Relaxed structures from a DFT study of an N vacancy near the interface of Si3N4 on the polar faces of GaN

They can include metastable forms and reference structures, such as a clean host or a free molecule. Learned potentials proposed many of the starting structures, and made any amorphous part.

A periodic cell (Ga75H21N145Si50, charge +3), relaxed in r2SCAN:
291
Lattice="11.4786 0 0 -0.4415 11.4701 0 -0.2932 -0.2245 23.9293" pbc="T T T"
H 7.234 10.304 0.011
N 10.161 1.234 0.44
N 0.025 6.62 0.565
N 9.182 4.406 0.685
N 6.991 1.968 0.811
N 3.844 2.716 0.832
N 0.758 3.568 0.836
N 6.129 4.987 0.767
N 2.165 8.858 0.827
N 10.537 9.636 0.776
N 4.3 11.09 0.765
N 1.684 0.447 0.901
N 3.049 5.777 0.911
N 8.302 7.357 0.916
N 5.261 8.082 0.886
N 7.416 10.403 0.998
Ga 8.742 2.504 1.262
Ga 9.228 10.971 1.32
Ga 0.375 1.7 1.379
Ga 5.692 3.183 1.42
Ga 10.942 4.872 1.438
Ga 4.771 6.274 1.424
Ga 1.762 7.047 1.391
Ga 10.122 7.846 1.362
Ga 0.831 10.165 1.39
Ga 6.531 0.265 1.453
Ga 3.404 0.908 1.464
Ga 2.574 4.06 1.476
Ga 7.849 5.566 1.468
Ga 3.917 9.34 1.494
Ga 6.998 8.616 1.559
N 0.357 1.744 3.34
N 8.796 2.508 3.267
N 10.967 4.834 3.348
N 10.106 7.851 3.313
N 9.22 10.94 3.293
N 6.534 0.199 3.398
N 3.474 0.95 3.404
N 5.657 3.263 3.371
N 2.571 4.01 3.408
N 7.875 5.554 3.381
N 4.809 6.32 3.382
N 1.694 7.092 3.357
N 3.91 9.368 3.408
N 0.817 10.131 3.353
N 7.002 8.614 3.458
Ga 1.682 0.454 4.001
Ga 10.086 1.236 3.998
Ga 7.014 1.996 3.97
Ga 3.905 2.738 4.035
Ga 0.8 3.515 4.01
Ga 9.207 4.272 3.992
Ga 6.104 5.036 4.027
Ga 3.025 5.812 4.005
Ga -0.057 6.606 4.027
Ga 8.35 7.34 4.025
Ga 2.127 8.87 4.029
Ga 10.528 9.651 3.981
Ga 7.457 10.427 4.011
Ga 5.231 8.091 4.062
Ga 4.349 11.157 4.062
N 7.009 1.99 5.933
N 9.216 4.281 5.937
N 10.534 9.652 5.937
N 1.691 0.459 5.962
N 10.097 1.227 5.955
N 3.903 2.746 5.979
N 0.814 3.514 5.958
N 6.114 5.04 5.965
N 3.025 5.811 5.959
N -0.064 6.589 5.968
N 8.345 7.351 5.96
N 5.229 8.099 5.992
N 2.133 8.88 5.973
N 7.457 10.416 5.959
N 4.346 11.162 6.002
Ga 6.565 0.21 6.603
Ga 3.449 0.967 6.624
Ga 0.383 1.733 6.626
Ga 8.767 2.497 6.587
Ga 5.678 3.25 6.594
Ga 2.579 4.029 6.606
Ga 10.981 4.795 6.595
Ga 7.887 5.562 6.569
Ga 4.788 6.309 6.613
Ga 1.712 7.091 6.605
Ga 10.102 7.883 6.608
Ga 7.006 8.628 6.584
Ga 3.899 9.371 6.62
Ga 0.811 10.154 6.629
Ga 9.218 10.914 6.611
N 8.765 2.503 8.537
N 5.672 3.244 8.545
N 10.998 4.797 8.548
N 7.883 5.577 8.506
N 1.72 7.094 8.548
N 6.999 8.629 8.528
N 6.554 0.194 8.566
N 3.452 0.971 8.58
N 0.4 1.731 8.596
N 2.584 4.024 8.564
N 4.795 6.302 8.563
N 10.107 7.91 8.559
N 3.9 9.356 8.562
N 0.824 10.153 8.602
N 9.22 10.913 8.571
Ga 9.206 4.309 9.121
Ga -0.055 6.611 9.143
Ga 8.334 7.363 9.136
Ga 10.095 1.233 9.185
Ga 7.001 1.982 9.177
Ga 3.905 2.754 9.207
Ga 0.837 3.517 9.235
Ga 6.134 5.026 9.157
Ga 3.02 5.807 9.198
Ga 5.247 8.092 9.167
Ga 2.141 8.865 9.23
Ga 7.452 10.393 9.19
Ga 4.324 11.143 9.17
Ga 1.714 0.447 9.286
Ga 10.549 9.684 9.283
N 9.197 4.353 11.048
N 10.081 1.255 11.122
N 7.002 1.961 11.148
N 6.149 4.994 11.114
N -0.065 6.648 11.071
N 8.341 7.386 11.062
N 5.264 8.059 11.125
N 4.281 11.092 11.111
N 3.908 2.758 11.173
N 0.835 3.532 11.241
N 3.017 5.804 11.153
N 2.154 8.836 11.197
N 7.445 10.384 11.162
N 1.735 0.433 11.286
N 10.559 9.748 11.324
Ga 10.96 4.87 11.631
Ga 6.492 0.15 11.679
Ga 8.784 2.569 11.672
Ga 7.876 5.631 11.717
Ga 4.809 6.257 11.711
Ga 10.082 7.914 11.742
Ga 3.514 0.966 11.844
Ga 0.358 1.716 11.85
Ga 5.686 3.224 11.755
Ga 1.679 7.05 11.799
Ga 7.018 8.594 11.767
Ga 3.937 9.288 11.768
Ga 2.613 4.047 11.89
Ga 9.14 11.018 11.854
Ga 0.923 10.105 12.004
H 0.227 1.514 13.394
N 6.117 -0.057 13.509
H 3.902 1.152 13.455
N 8.958 2.957 13.523
N 10.785 5.194 13.57
N 5.018 6.087 13.614
N 8.073 5.771 13.66
N 1.413 7.072 13.736
N 9.985 7.828 13.664
N 7.004 8.274 13.705
N 2.983 4.236 13.799
N 4.039 8.651 13.813
N 9.053 0.021 13.865
N 5.594 3.132 13.857
H -0.019 4.527 13.968
N 1.51 9.752 13.981
H 6.569 3.365 14.082
Si 9.15 4.56 14.073
Si -0.222 6.813 14.237
Si 8.416 7.384 14.236
H 4.24 9.594 14.182
Si 5.495 7.584 14.261
H 0.425 2.642 14.398
Si 4.6 4.623 14.359
H 9.346 11.001 14.438
Si 5.588 1.301 14.486
Si 2.353 8.308 14.481
Si 7.006 11.175 14.543
Si 8.838 1.714 14.666
N 0.546 3.355 15.129
N 7.25 1.37 15.209
Si 2.154 3.882 15.253
Si 0.813 10.466 15.303
N 1.547 0.661 15.568
N 10.571 10.672 15.618
N 9.195 4.306 15.739
N 4.679 0.482 15.876
N 10.086 1.823 15.884
N 3.314 2.721 15.862
N 6.708 10.266 15.908
N -0.401 6.775 15.976
N 5.583 7.57 15.968
Si 10.597 3.429 16.145
N 4.711 4.799 16.094
Si -0.104 0.802 16.25
N 2.653 7.993 16.237
Si 3.037 1.123 16.274
H 9.026 5.083 16.363
N 1.951 5.229 16.352
Si 9.629 7.553 16.72
Si 6.393 8.848 16.739
N 1.021 9.76 16.927
Si 5.394 11.034 16.872
Si 4.53 3.318 16.981
Si 0.469 5.69 17.047
Si 4.193 7.991 16.963
H 6.457 2.121 17.073
Si 3.436 5.377 17.184
Si -0.599 10.194 17.247
N 4.809 9.508 17.411
N 11.09 4.198 17.574
N 5.691 2.346 17.716
Si 1.614 8.398 17.676
N 2.612 1.318 17.928
H 6.807 6.027 17.859
N 10.106 8.893 17.89
N -0.201 0.314 17.969
N 9.389 6.414 18
N 3.952 6.698 18.116
N 6.957 0.189 18.184
N 3.468 3.979 18.18
N 7.259 8.73 18.192
H 2.069 0.56 18.319
N 0.71 6.916 18.389
H 8.769 2.195 18.725
Si 7.945 5.995 18.792
Si 2.658 2.702 18.939
Si 7.426 10.379 18.894
Si 10.107 3.931 19.042
N 9.694 2.253 19.144
Si 5.96 1.28 19.159
Si 10.603 6.618 19.224
Si 10.379 0.713 19.422
N 8.404 4.45 19.368
N 2.043 8.757 19.389
N 8.999 10.703 19.537
Si 10.083 9.31 19.625
Si 6.544 8.127 19.739
Si 4.289 6.283 19.811
N 5.002 -0.053 19.922
N -0.42 5.115 19.936
N 1.281 3.019 19.967
N 3.806 2.311 20.127
N 5.426 4.912 20.14
Si 1.648 7.264 20.186
N 4.917 7.921 20.244
N 2.564 5.834 20.332
N 7.535 6.856 20.257
N 9.946 7.765 20.279
N 6.65 9.768 20.307
N 6.41 2.497 20.359
Si 7.14 4.054 20.445
N 2.15 0.324 20.487
Si 1.147 4.648 20.616
N -0.035 9.893 20.57
Si 1.708 10.072 20.553
Si 4.899 3.38 20.747
Si 3.789 0.737 20.777
Si 4.801 9.75 20.776
N 11.001 0.93 21.145
Si 1.133 1.587 21.062
H -0.398 10.718 21.072
Si 8.74 7.361 21.457
H 0.18 8.267 21.608
N 3.146 9.881 21.629
N 0.709 7.393 21.681
Si 7.279 10.096 21.913
N 8.362 0.292 22.141
N 7.362 4.31 22.18
N 0.754 4.817 22.312
N 9.565 6.011 22.346
N 8.255 8.755 22.28
N 4.523 3.642 22.408
N 5.537 10.135 22.389
H 7.559 0.83 22.486
N 4.088 0.933 22.457
Si 9.804 1.256 22.503
N 1.679 2.288 22.547
N 10.12 3.034 22.507
H 5.488 6.121 22.558
Si -0.178 6.219 22.698
Si 8.967 4.391 22.844
Si 4.062 10.82 22.945
Si 3.445 2.401 23.04
Si 0.371 3.339 23.046
Si 5.788 4.729 22.952
H 1.924 8.62 23.735
H 10.161 9.391 23.684
H 7.956 7.277 23.834
H 5.01 7.911 23.796

A periodic cell (Ga75H21N145Si50, charge -2, net moment 1 μB), relaxed in r2SCAN:
291
Lattice="11.4786 0 0 -0.4415 11.4701 0 -0.2932 -0.2245 23.9293" pbc="T T T"
H 7.248 10.296 0.005
N 10.172 1.23 0.432
N 0.046 6.626 0.534
N 9.188 4.402 0.677
N 1.691 0.43 0.823
N 6.999 1.964 0.783
N 3.849 2.714 0.823
N 0.772 3.563 0.826
N 6.144 4.979 0.754
N 2.171 8.855 0.817
N 10.543 9.631 0.77
N 4.317 11.088 0.762
N 3.064 5.774 0.852
N 8.307 7.355 0.917
N 5.268 8.076 0.877
N 7.421 10.402 0.995
Ga 8.744 2.496 1.246
Ga 10.142 7.834 1.338
Ga 9.236 10.971 1.305
Ga 6.538 0.273 1.44
Ga 3.379 0.899 1.436
Ga 0.407 1.676 1.352
Ga 5.699 3.169 1.399
Ga 10.956 4.872 1.411
Ga 4.758 6.258 1.404
Ga 1.789 7.026 1.358
Ga 0.842 10.181 1.374
Ga 2.589 4.083 1.455
Ga 7.855 5.559 1.455
Ga 7.001 8.614 1.548
Ga 3.919 9.338 1.475
N 0.351 1.738 3.328
N 8.79 2.503 3.263
N 10.963 4.827 3.332
N 1.686 7.086 3.34
N 10.1 7.844 3.301
N 0.808 10.121 3.348
N 9.214 10.936 3.286
N 6.527 0.195 3.391
N 3.467 0.946 3.389
N 5.647 3.257 3.358
N 2.563 3.999 3.397
N 7.869 5.548 3.373
N 4.808 6.313 3.374
N 3.901 9.362 3.395
N 6.993 8.611 3.451
Ga 1.675 0.447 3.982
Ga 10.084 1.234 3.984
Ga 7.007 1.994 3.956
Ga 3.893 2.731 4.021
Ga 0.795 3.506 3.996
Ga 9.206 4.264 3.98
Ga 6.095 5.026 4.013
Ga 3.014 5.803 3.978
Ga -0.06 6.598 4.009
Ga 8.345 7.334 4.011
Ga 5.219 8.081 4.047
Ga 2.112 8.858 4.013
Ga 10.522 9.644 3.968
Ga 7.451 10.426 4.001
Ga 4.336 11.156 4.044
N 10.078 1.219 5.949
N 6.99 1.984 5.925
N 9.2 4.271 5.932
N 2.998 5.801 5.942
N 10.513 9.642 5.928
N 1.671 0.453 5.955
N 3.883 2.739 5.972
N 0.792 3.507 5.952
N 6.096 5.027 5.953
N -0.083 6.578 5.956
N 8.325 7.339 5.951
N 5.205 8.092 5.981
N 2.108 8.87 5.961
N 7.438 10.411 5.953
N 4.324 11.157 5.987
Ga 6.54 0.205 6.594
Ga 3.427 0.961 6.621
Ga 0.362 1.728 6.625
Ga 8.746 2.487 6.582
Ga 5.654 3.238 6.589
Ga 2.557 4.019 6.604
Ga 10.963 4.787 6.595
Ga 7.865 5.547 6.56
Ga 4.76 6.293 6.589
Ga 1.689 7.082 6.598
Ga 10.086 7.873 6.597
Ga 6.984 8.62 6.569
Ga 3.87 9.37 6.602
Ga 0.788 10.147 6.623
Ga 9.201 10.907 6.607
N 8.733 2.49 8.535
N 5.636 3.229 8.539
N 7.848 5.556 8.496
N 4.747 6.278 8.531
N 1.679 7.087 8.543
N 10.079 7.901 8.544
N 6.963 8.621 8.511
N 3.851 9.359 8.538
N 6.518 0.192 8.554
N 3.417 0.962 8.577
N 0.363 1.728 8.6
N 2.546 4.015 8.564
N 10.965 4.794 8.55
N 0.784 10.145 8.596
N 9.194 10.903 8.567
Ga 9.178 4.294 9.128
Ga 6.09 5.012 9.147
Ga 8.307 7.346 9.111
Ga 5.189 8.076 9.113
Ga 10.061 1.223 9.197
Ga 6.967 1.975 9.188
Ga 3.867 2.745 9.222
Ga 2.974 5.799 9.208
Ga -0.094 6.606 9.164
Ga 2.099 8.857 9.232
Ga 7.419 10.396 9.174
Ga 4.29 11.136 9.177
Ga 1.677 0.439 9.29
Ga 0.801 3.514 9.255
Ga 10.516 9.666 9.299
N 8.302 7.361 11.018
N 5.174 8.034 11.033
N 10.035 1.236 11.136
N 9.165 4.329 11.05
N 6.086 4.976 11.092
N -0.125 6.65 11.09
N 7.406 10.39 11.134
N 4.248 11.084 11.114
N 6.965 1.955 11.157
N 3.86 2.749 11.177
N 2.946 5.802 11.155
N 2.099 8.83 11.191
N 1.684 0.423 11.273
N 0.786 3.531 11.257
N 10.518 9.724 11.343
Ga 6.934 8.576 11.633
Ga 6.453 0.141 11.706
Ga 8.747 2.557 11.706
Ga 10.915 4.877 11.678
Ga 7.819 5.607 11.694
Ga 4.748 6.248 11.7
Ga 5.635 3.209 11.775
Ga 1.614 7.054 11.848
Ga 10.004 7.898 11.804
Ga 3.89 9.27 11.751
Ga 3.459 0.954 11.873
Ga 0.318 1.709 11.862
Ga 2.566 4.048 11.933
Ga 9.102 10.99 11.867
Ga 0.89 10.102 12.031
H 3.731 1.081 13.446
H 0.182 1.522 13.401
N 6.134 -0.026 13.544
N 6.855 8.26 13.471
N 8.95 2.932 13.564
N 10.725 5.238 13.611
N 7.977 5.707 13.597
N 4.943 6.093 13.593
N 9.822 7.826 13.723
N 3.993 8.666 13.744
N 2.928 4.246 13.805
N 1.303 7.159 13.769
N 9.066 -0.022 13.925
N 5.572 3.11 13.87
H -0.066 4.591 14.029
N 1.539 9.826 13.992
H 6.542 3.381 14.075
Si 9.095 4.568 14.084
H 4.202 9.601 14.128
Si 8.178 7.368 14.195
Si 5.433 7.605 14.193
Si -0.331 6.889 14.326
H 0.421 2.68 14.448
Si 4.535 4.632 14.351
Si 2.336 8.334 14.511
H 9.351 10.938 14.468
Si 5.638 1.294 14.586
Si 7.002 11.124 14.603
Si 8.858 1.687 14.716
N 0.528 3.418 15.148
N 7.285 1.33 15.282
Si 2.16 3.893 15.28
Si 0.915 10.623 15.296
N 1.523 0.837 15.514
N 9.175 4.342 15.758
N 10.713 10.633 15.801
N 4.706 0.417 15.901
N 10.099 1.835 15.932
N 3.371 2.722 15.856
N 5.739 7.632 15.883
N 6.743 10.081 15.897
N 4.703 4.822 16.077
N -0.433 6.872 16.066
Si 10.593 3.475 16.174
N 2.832 8.052 16.19
Si -0.088 0.82 16.327
Si 3.052 1.15 16.285
H 9.079 5.165 16.342
Si 7.361 8.411 16.296
N 1.939 5.256 16.403
Si 4.452 7.916 16.892
N 1.423 10.131 16.938
Si 5.387 10.779 16.888
H 6.435 2.043 17.021
Si 4.549 3.333 16.976
Si 9.778 7.859 16.997
Si 0.475 5.797 17.147
Si 3.447 5.397 17.194
Si -0.217 10.261 17.422
N 4.329 9.548 17.546
N 11.056 4.234 17.606
Si 2.589 9.172 17.617
N 5.723 2.344 17.694
H 6.839 6.06 17.847
N 2.661 1.347 17.939
N 6.928 0.084 18.144
N -0.07 0.39 18.066
N 9.417 6.534 18.101
N 4.089 6.69 18.096
N 7.136 8.702 18.112
N 3.516 4.004 18.194
N 10.604 8.957 18.157
H 2.193 0.582 18.398
N 0.651 6.721 18.613
H 8.74 2.153 18.697
Si 7.968 6.03 18.793
Si 7.449 10.3 18.835
Si 2.691 2.737 18.932
Si 10.071 3.906 19.049
Si 5.981 1.247 19.11
N 9.65 2.222 19.144
N 8.373 4.447 19.308
Si 10.384 0.708 19.445
Si 10.588 6.551 19.373
N 2.131 8.862 19.359
N 9.032 10.674 19.532
Si 6.535 8.11 19.684
Si 4.304 6.276 19.816
Si 10.21 9.335 19.779
N 5.019 -0.054 19.93
N 1.301 3.03 19.944
Si 1.642 7.263 19.949
N 3.803 2.324 20.148
N 10.934 4.995 20.077
N 5.456 4.899 20.157
N 6.426 2.475 20.329
N 2.605 5.856 20.281
N 7.522 6.856 20.268
N 4.928 7.919 20.268
N 6.68 9.742 20.283
Si 7.135 4.051 20.408
N 9.942 7.785 20.375
N 2.183 0.318 20.5
Si 1.133 4.658 20.597
Si 1.765 10.064 20.627
Si 4.925 3.365 20.742
Si 3.817 0.752 20.778
Si 4.829 9.734 20.782
N 0.032 9.888 20.805
Si 1.164 1.602 21.04
N 11.022 0.95 21.142
H -0.297 10.72 21.304
Si 8.713 7.372 21.482
N 0.756 7.351 21.581
H 0.246 8.237 21.574
N 3.191 9.876 21.68
Si 7.298 10.099 21.887
N 8.392 0.292 22.128
N 7.386 4.293 22.156
N 0.791 4.82 22.311
N 8.229 8.756 22.327
N 4.553 3.633 22.405
N 9.561 6.021 22.371
N 5.576 10.161 22.38
H 7.591 0.821 22.494
N 4.115 0.941 22.459
Si 9.829 1.263 22.498
N 1.704 2.303 22.525
N 10.139 3.035 22.517
H 5.528 6.117 22.554
Si -0.142 6.231 22.643
Si 8.985 4.393 22.831
Si 5.815 4.718 22.933
Si 4.094 10.83 22.943
Si 3.455 2.407 23.029
Si 0.4 3.346 23.033
H 1.931 8.623 23.724
H 10.175 9.39 23.677
H 7.957 7.282 23.836
H 5.013 7.901 23.786

A periodic cell (Ga75H21N145Si50, charge +1), relaxed in r2SCAN:
291
Lattice="11.4786 0 0 -0.4415 11.4701 0 -0.2932 -0.2245 23.9293" pbc="T T T"
H 7.273 10.288 0.015
N 10.164 1.228 0.446
N 0.037 6.626 0.538
N 9.184 4.402 0.686
N 1.689 0.429 0.831
N 6.997 1.963 0.789
N 3.848 2.709 0.832
N 0.769 3.56 0.838
N 6.135 4.977 0.761
N 2.168 8.854 0.834
N 10.542 9.633 0.786
N 4.313 11.081 0.768
N 3.059 5.773 0.856
N 8.307 7.352 0.93
N 5.268 8.075 0.894
N 7.423 10.4 1.006
Ga 8.737 2.495 1.261
Ga 9.235 10.969 1.325
Ga 6.537 0.27 1.446
Ga 3.376 0.895 1.45
Ga 0.408 1.673 1.368
Ga 5.698 3.167 1.412
Ga 10.952 4.864 1.425
Ga 4.752 6.259 1.417
Ga 1.79 7.026 1.373
Ga 10.135 7.841 1.355
Ga 0.843 10.183 1.393
Ga 2.591 4.082 1.466
Ga 7.846 5.559 1.466
Ga 3.92 9.335 1.494
Ga 6.999 8.614 1.564
N 0.352 1.743 3.34
N 8.793 2.508 3.273
N 10.963 4.834 3.341
N 10.102 7.849 3.313
N 9.217 10.941 3.301
N 6.53 0.198 3.398
N 3.47 0.949 3.4
N 5.651 3.262 3.368
N 2.566 4.004 3.407
N 7.871 5.551 3.383
N 4.809 6.318 3.385
N 1.687 7.091 3.352
N 3.904 9.366 3.412
N 0.81 10.126 3.363
N 6.998 8.615 3.465
Ga 1.678 0.453 3.993
Ga 10.087 1.24 3.998
Ga 7.008 1.998 3.964
Ga 3.897 2.736 4.028
Ga 0.798 3.512 4.003
Ga 9.206 4.271 3.99
Ga 6.097 5.032 4.024
Ga 3.018 5.809 3.989
Ga -0.058 6.604 4.022
Ga 8.346 7.338 4.022
Ga 2.115 8.864 4.025
Ga 10.526 9.65 3.982
Ga 7.452 10.43 4.011
Ga 5.224 8.085 4.06
Ga 4.34 11.16 4.054
N 6.997 1.995 5.933
N 9.204 4.284 5.94
N 10.517 9.653 5.941
N 1.674 0.464 5.965
N 10.082 1.232 5.962
N 3.89 2.75 5.978
N 0.794 3.52 5.96
N 6.104 5.04 5.965
N 3.006 5.814 5.953
N -0.081 6.59 5.969
N 8.333 7.351 5.962
N 5.215 8.102 5.994
N 2.114 8.882 5.974
N 7.444 10.42 5.963
N 4.331 11.167 5.997
Ga 6.548 0.216 6.597
Ga 3.433 0.973 6.62
Ga 0.368 1.74 6.63
Ga 8.752 2.502 6.591
Ga 5.661 3.251 6.593
Ga 2.563 4.031 6.602
Ga 10.966 4.799 6.604
Ga 7.872 5.562 6.57
Ga 4.77 6.306 6.6
Ga 1.694 7.093 6.602
Ga 10.089 7.886 6.609
Ga 6.993 8.63 6.58
Ga 3.88 9.378 6.609
Ga 0.794 10.159 6.628
Ga 9.206 10.919 6.615
N 8.744 2.514 8.546
N 5.65 3.248 8.545
N 7.862 5.58 8.51
N 4.765 6.297 8.548
N 1.687 7.101 8.548
N 6.98 8.634 8.526
N 3.869 9.368 8.548
N 6.53 0.206 8.558
N 3.425 0.978 8.576
N 0.372 1.743 8.607
N 2.555 4.03 8.562
N 10.97 4.81 8.563
N 10.087 7.919 8.562
N 0.794 10.163 8.605
N 9.202 10.923 8.579
Ga 9.181 4.317 9.145
Ga 8.318 7.365 9.138
Ga 5.211 8.093 9.131
Ga 10.068 1.244 9.201
Ga 6.978 1.99 9.185
Ga 3.879 2.762 9.209
Ga 0.811 3.531 9.248
Ga 6.11 5.03 9.155
Ga 2.987 5.812 9.197
Ga -0.084 6.622 9.166
Ga 2.112 8.872 9.224
Ga 7.428 10.409 9.178
Ga 4.299 11.152 9.164
Ga 1.689 0.458 9.288
Ga 10.524 9.687 9.299
N 10.041 1.267 11.145
N 9.164 4.367 11.078
N 6.116 5.001 11.108
N 2.966 5.817 11.145
N -0.11 6.67 11.099
N 8.322 7.391 11.061
N 5.211 8.059 11.066
N 7.414 10.407 11.143
N 4.253 11.106 11.102
N 6.976 1.972 11.154
N 3.874 2.77 11.168
N 2.115 8.849 11.185
N 1.7 0.449 11.286
N 0.797 3.55 11.253
N 10.526 9.751 11.352
Ga 6.459 0.162 11.691
Ga 8.748 2.587 11.71
Ga 10.928 4.891 11.666
Ga 7.83 5.648 11.744
Ga 4.762 6.263 11.686
Ga 6.963 8.607 11.681
Ga 3.904 9.297 11.739
Ga 3.483 0.98 11.848
Ga 5.65 3.229 11.762
Ga 1.641 7.07 11.82
Ga 10.036 7.925 11.811
Ga 0.326 1.733 11.859
Ga 2.58 4.065 11.915
Ga 9.103 11.021 11.863
Ga 0.903 10.121 12.013
H 0.173 1.547 13.399
N 6.086 -0.049 13.516
H 3.853 1.144 13.453
N 8.906 2.98 13.575
N 10.745 5.237 13.61
N 4.967 6.101 13.581
N 6.909 8.304 13.561
N 8.02 5.803 13.687
N 1.351 7.148 13.747
N 4.01 8.682 13.739
N 5.574 3.126 13.831
N 2.951 4.247 13.791
N 9.906 7.861 13.771
N 9.015 -0.002 13.915
H -0.05 4.578 14.016
N 1.533 9.824 13.97
H 6.548 3.354 14.063
Si 9.104 4.602 14.111
H 4.229 9.619 14.115
Si 8.277 7.456 14.24
Si 5.436 7.611 14.169
Si 4.567 4.628 14.328
Si -0.262 6.857 14.287
H 0.414 2.692 14.411
Si 5.537 1.285 14.518
Si 2.351 8.346 14.485
H 9.307 10.973 14.463
Si 6.942 11.153 14.585
Si 8.793 1.706 14.695
N 0.543 3.402 15.143
N 7.214 1.347 15.242
Si 2.196 3.841 15.247
Si 0.876 10.616 15.259
N 1.505 0.824 15.498
N 10.664 10.655 15.743
N 3.394 2.687 15.829
N 9.211 4.376 15.783
N 4.652 0.394 15.886
N 10.058 1.836 15.896
N 5.681 7.619 15.874
N 6.618 10.13 15.887
N -0.271 6.738 16.046
Si 10.59 3.443 16.149
N 4.756 4.782 16.06
N 2.794 8.049 16.179
Si -0.117 0.84 16.274
Si 3.031 1.13 16.273
Si 7.127 8.504 16.303
N 2.016 5.18 16.406
H 9.134 5.2 16.367
Si 4.581 3.285 16.948
Si 4.389 7.914 16.886
N 1.332 10.081 16.907
Si 5.31 10.82 16.892
H 6.448 1.988 17.012
Si 0.561 5.564 17.145
Si 3.525 5.342 17.185
Si 10.571 7.504 17.402
Si -0.297 10.305 17.363
N 4.281 9.549 17.544
N 11.095 4.128 17.615
Si 2.544 9.184 17.59
N 5.74 2.308 17.682
H 6.869 6.042 17.775
N 2.633 1.322 17.923
N -0.121 0.403 18.031
N 6.896 0.081 18.145
N 9.463 6.47 18.148
N 4.095 6.668 18.072
N 7.16 8.72 18.077
N 10.455 9.023 18.087
N 3.562 3.957 18.18
H 2.119 0.581 18.37
N 0.463 6.774 18.512
H 8.67 2.128 18.765
Si 7.958 6.017 18.763
Si 7.424 10.318 18.831
Si 2.718 2.702 18.922
Si 10.055 3.849 19.049
Si 5.957 1.247 19.123
N 9.606 2.195 19.153
N 8.382 4.451 19.321
N 2.065 8.841 19.325
Si 10.369 0.702 19.449
N 9.01 10.674 19.532
Si 10.521 6.428 19.554
Si 6.522 8.109 19.661
Si 4.297 6.268 19.787
Si 10.149 9.339 19.784
N 5.009 -0.081 19.932
Si 1.585 7.275 19.93
N 1.343 3.004 19.953
N 3.844 2.279 20.117
N 10.976 4.897 20.083
N 5.432 4.896 20.152
N 2.519 5.841 20.166
N 7.51 6.852 20.226
N 4.909 7.913 20.229
N 6.433 2.476 20.331
N 6.672 9.727 20.27
Si 7.131 4.05 20.421
N 9.903 7.783 20.381
N 2.169 0.302 20.494
Si 1.173 4.608 20.628
Si 1.74 10.055 20.62
Si 4.923 3.35 20.744
Si 3.808 0.723 20.784
Si 4.809 9.726 20.775
N 0 9.877 20.768
N 11.012 0.938 21.142
Si 1.159 1.583 21.051
H -0.328 10.716 21.263
N 0.701 7.321 21.525
Si 8.669 7.364 21.497
H 0.198 8.212 21.538
N 3.166 9.854 21.664
Si 7.268 10.091 21.891
N 8.378 0.277 22.137
N 7.372 4.301 22.161
N 0.799 4.812 22.325
N 9.557 6.003 22.343
N 8.19 8.74 22.33
N 4.535 3.623 22.399
N 5.551 10.141 22.369
H 7.581 0.806 22.514
N 4.098 0.923 22.461
Si 9.813 1.252 22.515
N 1.694 2.289 22.532
N 10.131 3.026 22.522
H 5.5 6.111 22.554
Si -0.153 6.209 22.666
Si 8.972 4.376 22.844
Si 5.794 4.715 22.944
Si 3.449 2.391 23.042
Si 0.394 3.333 23.05
Si 4.076 10.813 22.951
H 1.936 8.634 23.742
H 10.183 9.398 23.694
H 5.014 7.902 23.803
H 7.949 7.284 23.851
